Relaxed point defects in BS (R-3m)

Each is one defect in a periodic cell, named by the atoms that it adds and removes. Nearby atoms may have rearranged, and its site needn't be the most stable one. Unless it was free, the lattice is the bulk crystal's, which may come from another functional.

One interstitial S atom (B32S33, charge -3, atomic moments summing to 0.5 μB), relaxed in r2SCAN+rVV10:
65
Lattice="6.1 -3.5218 -6.8149 0 7.0437 -6.8149 6.1 3.5218 6.8149" pbc="T T T"
B 6.058 3.539 -12.84
S 4.56 0.907 -8.498
S 7.572 0.95 -8.515
S 6.073 3.564 -8.46
S 9.119 3.571 -8.53
S 3.055 3.543 -8.445
S 4.481 6.192 -8.336
B 6.082 1.796 -7.651
B 7.623 4.479 -7.691
B 4.579 4.427 -7.583
B 9.115 1.78 -6.052
B 4.583 -0.845 -5.978
B 6.071 1.723 -5.964
B 7.62 4.4 -6.003
B 10.667 4.401 -6
B 2.768 6.762 -5.968
B 9.161 7.051 -6.026
B 3.043 1.754 -5.94
B 1.539 4.402 -5.91
B 4.583 4.397 -5.881
B 6.032 7.098 -5.557
S 7.542 -2.679 -5.195
S 7.626 2.638 -5.196
S 9.153 5.28 -5.167
S 12.176 5.294 -5.155
S 6.023 0.026 -5.109
S 4.578 2.634 -5.118
S 6.158 5.209 -5.088
S 7.729 7.898 -5.118
S 3.064 5.223 -4.956
S 5.045 7.756 -4.131
S 3.101 2.163 -2.271
S 4.62 4.629 -1.861
S 7.645 -0.882 -1.747
S 10.655 -0.856 -1.715
S 9.134 1.767 -1.702
S 7.615 4.394 -1.657
S 6.037 1.75 -1.581
S 6.161 7.036 -1.585
B 4.52 2.911 -1.165
B 1.657 2.614 -1.117
B 9.109 -0.031 -0.899
B 10.67 2.652 -0.865
B 3.047 5.352 -0.938
B 4.571 7.94 -0.885
B 2.832 -0.4 -0.798
B 7.602 2.612 -0.833
B 6.096 5.31 -0.842
B 9.139 5.286 -0.827
B 7.624 7.943 -0.803
B 5.392 0.394 -0.335
S 3.848 1.199 0.472
B 2.122 2.246 0.471
B 4.544 2.922 0.59
B 6.089 5.251 0.837
B 7.616 2.611 0.856
S 10.661 0.876 1.623
S 6.051 3.459 1.618
S 3.055 3.572 1.565
S 4.551 6.154 1.637
S 9.115 3.506 1.677
S 7.582 6.14 1.671
S 7.509 2.591 5.011
S 6.091 5.291 5.075
B 6.063 3.516 5.903

B in place of one S atom (B33S31, charge -1), loosely relaxed in r2SCAN+rVV10:
64
Lattice="6.1 -3.5218 -6.8149 0 7.0437 -6.8149 6.1 3.5218 6.8149" pbc="T T T"
B 6.101 3.535 -12.787
S 6.1 -1.741 -8.503
S 4.59 0.905 -8.49
S 7.61 0.905 -8.49
S 3.07 3.534 -8.493
S 9.131 3.534 -8.493
S 4.583 6.155 -8.492
S 7.617 6.155 -8.491
B 6.1 3.54 -7.995
B 6.099 1.87 -7.708
B 4.655 4.362 -7.702
B 7.544 4.362 -7.704
B 4.576 -0.865 -5.971
B 7.624 -0.865 -5.971
B 3.055 1.772 -5.976
B 6.1 1.787 -5.983
B 9.145 1.772 -5.976
B 1.53 4.41 -5.974
B 4.582 4.406 -5.981
B 7.617 4.406 -5.981
B 10.67 4.411 -5.974
B 6.1 7.046 -5.974
B 3.053 7.052 -5.967
B 9.148 7.052 -5.967
S 6.1 0.011 -5.137
S 4.572 2.649 -5.126
S 7.627 2.649 -5.126
S 3.051 5.29 -5.134
S 6.1 5.289 -5.125
S 9.148 5.29 -5.135
S 1.528 -0.865 -1.683
S 10.672 -0.865 -1.683
S 3.047 1.765 -1.682
S 6.1 1.766 -1.681
S 9.153 1.765 -1.683
S 4.572 4.415 -1.681
S 7.627 4.415 -1.68
S 6.1 7.061 -1.683
B 3.069 0 -0.851
B 6.1 -0.009 -0.859
B 9.131 0 -0.85
B 4.572 2.648 -0.859
B 7.628 2.648 -0.859
B 1.529 2.667 -0.854
B 10.67 2.667 -0.854
B 3.034 5.298 -0.862
B 6.1 5.294 -0.859
B 9.165 5.298 -0.862
B 4.558 7.926 -0.858
B 7.641 7.925 -0.858
B 4.577 2.648 0.84
B 7.623 2.649 0.84
B 6.1 5.29 0.841
S 1.523 0.891 1.682
S 4.58 0.89 1.685
S 7.619 0.89 1.684
S 10.677 0.89 1.682
S 3.056 3.529 1.679
S 6.1 3.527 1.684
S 9.144 3.529 1.679
S 4.575 6.166 1.678
S 7.625 6.166 1.678
S 6.1 8.813 1.671
B 6.1 3.537 5.959

B in place of one S atom (B33S31, charge -3), loosely relaxed in r2SCAN+rVV10:
64
Lattice="6.1 -3.5218 -6.8149 0 7.0437 -6.8149 6.1 3.5218 6.8149" pbc="T T T"
B 6.101 3.526 -12.768
S 6.099 -1.737 -8.485
S 4.588 0.916 -8.502
S 7.611 0.916 -8.503
S 3.061 3.559 -8.508
S 9.138 3.56 -8.509
S 4.585 6.165 -8.506
S 7.614 6.165 -8.506
B 6.1 3.535 -8.03
B 6.1 1.869 -7.69
B 4.683 4.357 -7.718
B 7.516 4.357 -7.716
B 4.585 -0.869 -5.961
B 7.615 -0.869 -5.961
B 3.048 1.78 -5.982
B 6.1 1.783 -5.997
B 9.153 1.779 -5.982
B 1.534 4.431 -5.959
B 4.627 4.397 -6.027
B 7.576 4.398 -6.025
B 10.667 4.431 -5.959
B 3.052 7.033 -5.97
B 6.1 7.043 -5.979
B 9.148 7.033 -5.97
S 4.574 2.648 -5.164
S 7.626 2.648 -5.163
S 6.1 5.278 -5.167
S 6.1 -0.03 -5.079
S 3.01 5.287 -5.112
S 9.191 5.287 -5.112
S 1.525 -0.862 -1.669
S 10.674 -0.861 -1.67
S 3.039 1.767 -1.663
S 6.1 1.77 -1.678
S 9.162 1.767 -1.664
S 4.572 4.42 -1.68
S 7.627 4.42 -1.679
S 6.1 7.077 -1.667
B 3.092 -0.01 -0.853
B 6.1 -0.02 -0.86
B 9.107 -0.01 -0.853
B 4.571 2.647 -0.855
B 7.629 2.646 -0.855
B 3.03 5.313 -0.868
B 6.099 5.299 -0.856
B 9.169 5.313 -0.868
B 1.525 2.682 -0.845
B 10.674 2.682 -0.845
B 4.55 7.923 -0.845
B 7.649 7.923 -0.845
B 4.571 2.647 0.846
B 7.629 2.648 0.846
B 6.1 5.306 0.841
S 1.535 0.876 1.684
S 4.576 0.876 1.678
S 7.625 0.876 1.677
S 10.666 0.876 1.683
S 3.051 3.529 1.687
S 6.1 3.528 1.682
S 9.149 3.53 1.688
S 4.573 6.165 1.677
S 7.627 6.165 1.677
S 6.1 8.799 1.693
B 6.099 3.528 5.978

B in place of one S atom (B33S31, charge -2, atomic moments summing to 0.4 μB), loosely relaxed in r2SCAN+rVV10:
64
Lattice="6.1 -3.5218 -6.8149 0 7.0437 -6.8149 6.1 3.5218 6.8149" pbc="T T T"
B 6.101 3.529 -12.773
S 6.1 -1.737 -8.482
S 4.59 0.918 -8.499
S 7.609 0.918 -8.499
S 3.065 3.544 -8.505
S 9.135 3.544 -8.505
S 1.527 6.174 -8.485
S 4.587 6.152 -8.503
S 7.613 6.153 -8.503
S 10.673 6.174 -8.486
B 6.1 3.542 -8.043
B 6.099 1.877 -7.692
B 4.669 4.356 -7.704
B 7.53 4.357 -7.703
B 4.585 -0.867 -5.964
B 7.616 -0.867 -5.965
B 3.057 1.78 -5.98
B 6.1 1.775 -5.994
B 9.143 1.78 -5.98
B 1.534 4.423 -5.963
B 4.594 4.404 -6.005
B 7.608 4.405 -6.004
B 10.667 4.423 -5.963
B 3.047 7.04 -5.97
B 6.1 7.04 -5.979
B 9.153 7.04 -5.97
S 6.1 -0.012 -5.094
S 4.578 2.65 -5.143
S 7.622 2.65 -5.143
S 3.03 5.293 -5.11
S 6.1 5.282 -5.148
S 9.17 5.293 -5.111
S 3.045 1.768 -1.663
S 6.1 1.765 -1.687
S 9.155 1.767 -1.664
S 4.574 4.416 -1.69
S 7.625 4.416 -1.69
S 6.1 7.064 -1.676
B 3.083 -0.008 -0.854
B 6.1 -0.017 -0.862
B 9.116 -0.008 -0.854
B 4.577 2.651 -0.856
B 7.622 2.651 -0.856
B 3.035 5.306 -0.867
B 6.099 5.293 -0.857
B 9.164 5.305 -0.866
B 1.529 2.686 -0.849
B 10.67 2.686 -0.849
B 4.554 7.917 -0.849
B 7.646 7.917 -0.849
B 4.57 2.645 0.844
B 7.631 2.645 0.843
B 6.1 5.302 0.841
S 1.528 0.886 1.687
S 4.576 0.879 1.676
S 7.624 0.879 1.675
S 10.673 0.886 1.686
S 3.051 3.535 1.677
S 6.1 3.528 1.668
S 9.149 3.535 1.677
S 4.572 6.167 1.675
S 7.628 6.167 1.675
S 6.1 8.805 1.688
B 6.1 3.531 5.973

S in place of one B atom (B31S33, charge +1), loosely relaxed in r2SCAN+rVV10:
64
Lattice="6.1 -3.5218 -6.8149 0 7.0437 -6.8149 6.1 3.5218 6.8149" pbc="T T T"
S 6.079 3.578 -12.957
S 4.573 0.888 -8.496
S 3.053 3.527 -8.496
S 6.08 3.506 -8.482
S 1.528 6.156 -8.5
S 7.612 0.827 -8.415
S 4.526 6.176 -8.427
B 7.613 4.393 -7.69
B 6.091 1.746 -7.625
B 4.565 4.399 -7.629
B 4.576 -0.828 -5.979
B 3.069 1.781 -5.962
B 9.164 1.777 -5.972
B 1.574 4.402 -5.973
B 7.608 4.389 -5.989
B 10.648 4.396 -6.041
B 6.135 7.049 -5.984
B 9.112 7.022 -6.049
B 6.098 1.745 -5.927
B 4.577 4.4 -5.932
B 7.688 -0.931 -5.81
B 3.078 7.115 -5.812
S 9.149 5.28 -5.181
S 6.095 -0.024 -5.074
S 9.196 0.077 -5.106
S 4.58 2.636 -5.097
S 7.635 2.642 -5.127
S 3.059 5.282 -5.084
S 6.116 5.285 -5.132
S 4.686 7.92 -5.111
S 1.946 8.125 -4.647
S 7.576 -0.884 -1.726
S 6.087 1.765 -1.697
S 9.138 1.772 -1.727
S 12.19 1.784 -1.716
S 4.571 4.392 -1.684
S 7.628 4.408 -1.699
S 3.024 7 -1.717
S 6.104 7.035 -1.716
S 3.04 1.755 -1.621
B 6.093 0.005 -0.856
B 9.11 -0.008 -0.94
B 7.615 2.644 -0.873
B 10.648 2.645 -0.868
B 6.101 5.275 -0.867
B 4.552 7.899 -0.932
B 7.618 7.904 -0.86
B 4.584 2.644 -0.821
B 3.053 5.272 -0.843
B 9.143 5.284 -0.848
B 3.022 0.042 -0.725
B 1.539 2.579 -0.725
B 7.633 2.653 0.826
B 6.114 5.291 0.831
B 4.598 2.651 0.879
S 7.65 0.878 1.644
S 10.555 0.899 1.652
S 6.126 3.537 1.683
S 9.143 3.527 1.685
S 4.594 6.193 1.652
S 7.624 6.17 1.692
S 6.082 8.764 1.654
S 4.464 2.58 4.928
B 5.968 3.453 5.618

S in place of one B atom (B31S33, charge -1), loosely relaxed in r2SCAN+rVV10:
64
Lattice="6.1 -3.5218 -6.8149 0 7.0437 -6.8149 6.1 3.5218 6.8149" pbc="T T T"
S 6.122 3.55 -13.17
S 6.107 1.363 -11.496
S 4.572 0.896 -8.471
S 3.04 3.552 -8.47
S 6.127 3.565 -8.489
S 9.194 3.595 -8.418
S 7.68 6.208 -8.423
B 6.112 1.79 -7.676
B 4.587 4.435 -7.674
B 7.644 4.441 -7.608
B 7.603 -0.848 -6.066
B 3.047 7.044 -6.063
B 3.032 1.769 -6.001
B 6.102 1.772 -5.976
B 9.134 1.759 -5.978
B 4.572 4.434 -5.975
B 6.062 7.077 -5.977
B 4.539 -0.932 -5.889
B 1.45 4.429 -5.878
B 7.64 4.44 -5.915
B 10.738 4.428 -5.814
B 9.161 7.129 -5.821
S 6.108 -0.004 -5.152
S 4.566 2.655 -5.164
S 3.041 5.322 -5.15
S 7.619 2.646 -5.128
S 10.619 2.599 -5.129
S 6.084 5.311 -5.122
S 9.15 5.313 -5.054
S 4.211 -2.42 -4.702
S 3.074 1.801 -1.754
S 4.633 -0.854 -1.728
S 10.683 -0.846 -1.712
S 6.117 1.79 -1.699
S 4.584 4.449 -1.696
S 7.622 4.431 -1.684
S 1.555 4.482 -1.732
S 9.159 1.78 -1.648
S 6.098 7.09 -1.648
B 3.081 0.012 -0.957
B 1.53 2.698 -0.962
B 4.583 2.672 -0.888
B 9.152 5.31 -0.858
B 6.111 0.028 -0.85
B 10.689 2.626 -0.815
B 7.624 2.671 -0.835
B 3.058 5.318 -0.85
B 6.102 5.311 -0.834
B 7.6 7.982 -0.808
B 9.208 0.066 -0.738
B 4.642 7.99 -0.732
B 4.561 2.658 0.808
B 7.612 2.661 0.864
B 6.089 5.302 0.865
S 1.522 0.894 1.513
S 4.527 0.894 1.628
S 3.018 3.504 1.623
S 9.139 3.592 1.649
S 7.537 0.895 1.692
S 6.073 3.531 1.674
S 7.663 6.147 1.652
S 7.747 2.611 4.897
S 6.109 5.439 4.889
B 6.249 3.637 5.499

S in place of one B atom (B31S33, charge -3), loosely relaxed in r2SCAN+rVV10:
64
Lattice="6.1 -3.5218 -6.8149 0 7.0437 -6.8149 6.1 3.5218 6.8149" pbc="T T T"
S 6.169 3.605 -13.336
S 6.097 1.428 -11.564
S 4.565 0.897 -8.474
S 7.632 0.898 -8.473
S 3.036 3.546 -8.468
S 6.098 3.548 -8.481
S 9.164 3.548 -8.466
B 6.098 1.77 -7.654
B 4.565 4.429 -7.651
B 7.631 4.429 -7.653
B 6.098 1.748 -5.956
B 3.03 1.773 -5.993
B 9.169 1.773 -5.994
B 4.552 4.437 -5.955
B 7.642 4.436 -5.956
B 6.098 7.096 -5.999
B 4.582 -0.966 -5.914
B 7.623 -0.962 -5.902
B 1.444 4.484 -5.903
B 10.753 4.478 -5.9
B 2.98 7.115 -5.899
B 9.21 7.114 -5.905
S 1.557 2.65 -5.172
S 7.631 2.652 -5.15
S 10.64 2.652 -5.174
S 6.098 -0.017 -5.116
S 4.566 2.652 -5.149
S 3.032 5.317 -5.115
S 6.098 5.313 -5.149
S 9.162 5.316 -5.118
S 7.965 -2.437 -4.726
S 4.567 -0.843 -1.651
S 7.634 -0.842 -1.654
S 3.04 1.78 -1.675
S 6.098 1.789 -1.691
S 9.155 1.781 -1.68
S 4.574 4.432 -1.687
S 7.622 4.433 -1.688
S 6.097 7.09 -1.675
B 6.098 0.016 -0.854
B 3.043 5.312 -0.852
B 9.154 5.311 -0.852
B 2.977 0.027 -0.827
B 9.21 0.026 -0.832
B 1.49 2.594 -0.832
B 10.707 2.599 -0.842
B 4.568 2.665 -0.847
B 7.628 2.665 -0.849
B 6.098 5.319 -0.847
B 4.61 8.016 -0.825
B 7.588 8.016 -0.83
B 7.632 2.666 0.848
B 4.568 2.666 0.851
B 6.1 5.321 0.851
S 4.611 0.883 1.639
S 7.593 0.882 1.637
S 3.053 3.586 1.641
S 9.151 3.58 1.635
S 6.101 3.546 1.668
S 10.359 1.063 2.052
S 6.098 5.443 4.846
S 4.461 2.611 4.887
S 7.738 2.606 4.867
B 6.109 3.566 5.408

S in place of one B atom (B31S33, charge -2, atomic moments summing to 0.6 μB), loosely relaxed in r2SCAN+rVV10:
64
Lattice="6.1 -3.5218 -6.8149 0 7.0437 -6.8149 6.1 3.5218 6.8149" pbc="T T T"
S 6.023 3.586 -13.261
S 6.106 1.398 -11.535
S 4.57 0.896 -8.473
S 7.644 0.923 -8.506
S 3.037 3.552 -8.466
S 6.114 3.555 -8.487
S 9.177 3.569 -8.448
B 6.106 1.779 -7.664
B 4.578 4.431 -7.662
B 7.639 4.434 -7.631
B 7.62 -0.912 -5.986
B 3.034 1.772 -5.997
B 6.104 1.756 -5.965
B 9.156 1.766 -5.988
B 4.566 4.436 -5.964
B 3.02 7.087 -5.977
B 6.084 7.089 -5.99
B 4.56 -0.947 -5.895
B 7.646 4.438 -5.936
B 1.451 4.456 -5.888
B 10.747 4.457 -5.863
B 9.186 7.122 -5.861
S 3.045 0.067 -5.168
S 1.563 2.64 -5.17
S 10.633 2.628 -5.154
S 4.571 2.653 -5.159
S 6.109 -0.014 -5.133
S 7.629 2.649 -5.141
S 3.043 5.321 -5.133
S 6.096 5.313 -5.138
S 9.159 5.316 -5.084
S 4.215 -2.428 -4.71
S 4.595 -0.848 -1.688
S 3.061 1.79 -1.714
S 6.113 1.79 -1.696
S 9.163 1.778 -1.664
S 4.583 4.442 -1.693
S 7.627 4.433 -1.685
S 6.102 7.092 -1.664
S 7.654 -0.841 -1.632
B 3.035 0.021 -0.886
B 6.107 0.022 -0.854
B 1.511 2.645 -0.898
B 4.581 2.669 -0.87
B 3.052 5.314 -0.853
B 9.157 5.312 -0.854
B 9.214 0.043 -0.788
B 10.702 2.611 -0.825
B 7.632 2.668 -0.843
B 6.104 5.317 -0.842
B 4.624 8.003 -0.788
B 7.595 8.001 -0.812
B 4.568 2.662 0.827
B 7.624 2.665 0.857
B 6.097 5.313 0.857
S 4.576 0.889 1.634
S 3.038 3.547 1.626
S 7.565 0.89 1.664
S 6.089 3.54 1.671
S 1.69 0.978 1.82
S 7.74 2.613 4.906
S 6.107 5.438 4.867
S 4.516 2.634 4.966
B 6.159 3.588 5.448

One interstitial B atom (B65S64, charge +3), relaxed in r2SCAN+rVV10:
129
Lattice="10.675 -0.8805 -6.8149 -4.575 9.6851 -6.8149 -1.525 11.446 6.8149" pbc="T T T"
B 6.079 8.8 -12.871
S 4.577 9.677 -12.021
S 4.595 16.703 -8.559
S 7.619 6.182 -8.461
S 0.023 8.805 -8.516
S 6.07 8.786 -8.521
S 1.542 11.438 -8.502
S 4.589 11.432 -8.467
S 3.06 14.065 -8.518
S 4.579 6.17 -8.438
S 3.064 8.805 -8.448
B 9.147 1.78 -7.705
B -1.5 9.698 -7.703
B 0.01 12.326 -7.684
B 3.051 12.317 -7.656
B 1.524 14.942 -7.701
B 4.574 14.945 -7.682
B 4.569 4.401 -7.629
B 7.619 4.407 -7.65
B 3.04 7.038 -7.628
B 6.111 7.057 -7.624
B 1.527 9.689 -7.65
B 4.594 9.688 -7.63
B 6.104 12.3 -7.639
B 7.624 9.684 -6.166
B 3.056 17.639 -6.052
B 6.104 1.763 -5.981
B 9.154 1.767 -6.006
B 7.627 4.403 -5.953
B -0.014 7.057 -5.968
B -1.525 9.687 -6.003
B 1.508 9.681 -5.951
B -3.047 12.333 -6.006
B 0.004 12.326 -5.985
B 3.051 12.33 -5.959
B 1.529 14.969 -6.001
B 4.579 14.993 -5.984
B 4.558 4.393 -5.93
B 2.998 7.021 -5.93
B 6.019 7.019 -5.9
B 4.512 9.629 -5.905
B 6.118 12.413 -5.915
S -1.545 7.938 -5.158
S 7.625 8.037 -5.156
S 6.197 10.511 -5.159
S -3.073 10.559 -5.21
S -1.522 13.201 -5.156
S 0.014 15.848 -5.163
S 3.048 15.879 -5.194
S 1.544 18.495 -5.204
S 4.563 18.506 -5.209
S 4.579 2.626 -5.109
S 7.632 2.633 -5.142
S -0.012 5.307 -5.111
S 3.033 5.27 -5.087
S 6.102 5.276 -5.085
S 9.156 5.276 -5.101
S 1.496 7.928 -5.106
S 4.527 7.901 -5.075
S -0.014 10.571 -5.139
S 3.044 10.572 -5.094
S 1.527 13.214 -5.142
S 4.569 13.222 -5.109
S 6.084 15.883 -5.143
B 7.623 9.686 -3.866
S 7.626 9.69 -1.802
S 0.007 1.794 -1.749
S 3.066 1.77 -1.721
S -1.532 4.428 -1.696
S 1.524 4.421 -1.712
S 4.577 4.395 -1.716
S 3.042 7.046 -1.714
S 6.087 7.023 -1.747
S -1.503 9.673 -1.713
S 1.503 9.696 -1.655
S 4.543 9.688 -1.737
S 3.028 12.341 -1.686
S -3.049 12.355 -1.712
S 6.084 12.362 -1.738
S -4.565 14.946 -1.658
S 1.519 14.973 -1.656
S 4.564 14.992 -1.677
S -3.036 17.604 -1.707
S 0.006 17.605 -1.671
S -0.014 7.058 -1.649
S -0.015 12.327 -1.643
S -1.521 14.957 -1.636
B 7.626 7.861 -0.959
B -3.053 10.564 -1.006
B 6.044 10.604 -0.954
B 1.544 2.661 -0.891
B 3.054 5.282 -0.874
B 4.566 7.92 -0.893
B 3.031 10.581 -0.858
B 4.554 13.228 -0.865
B -4.565 18.487 -0.895
B -1.52 18.494 -0.853
B 0 5.284 -0.849
B -1.544 7.94 -0.82
B 1.53 7.922 -0.844
B -0.026 10.575 -0.82
B -1.533 13.187 -0.814
B 1.518 13.215 -0.824
B -3.049 15.856 -0.839
B 0.002 15.851 -0.817
B 0.02 5.275 0.849
B 3.065 5.275 0.826
B 4.591 7.917 0.807
B 3.069 10.552 0.839
B 6.127 10.554 0.767
B -4.578 18.508 0.804
B -1.443 7.899 0.903
B 1.578 7.895 0.853
B 0.064 10.504 0.902
B 1.523 13.204 0.873
B -1.55 13.289 0.908
B -3.056 15.908 0.858
B -0.014 15.861 0.882
S 4.606 11.431 1.63
S 0.002 3.511 1.661
S 1.547 6.145 1.684
S 0.052 8.774 1.723
S 3.084 8.795 1.673
S -1.627 11.386 1.658
S 1.536 11.438 1.715
S -3.057 14.147 1.725
S -0.006 14.082 1.731
S 0.029 10.564 5.065
B -1.471 11.484 5.853
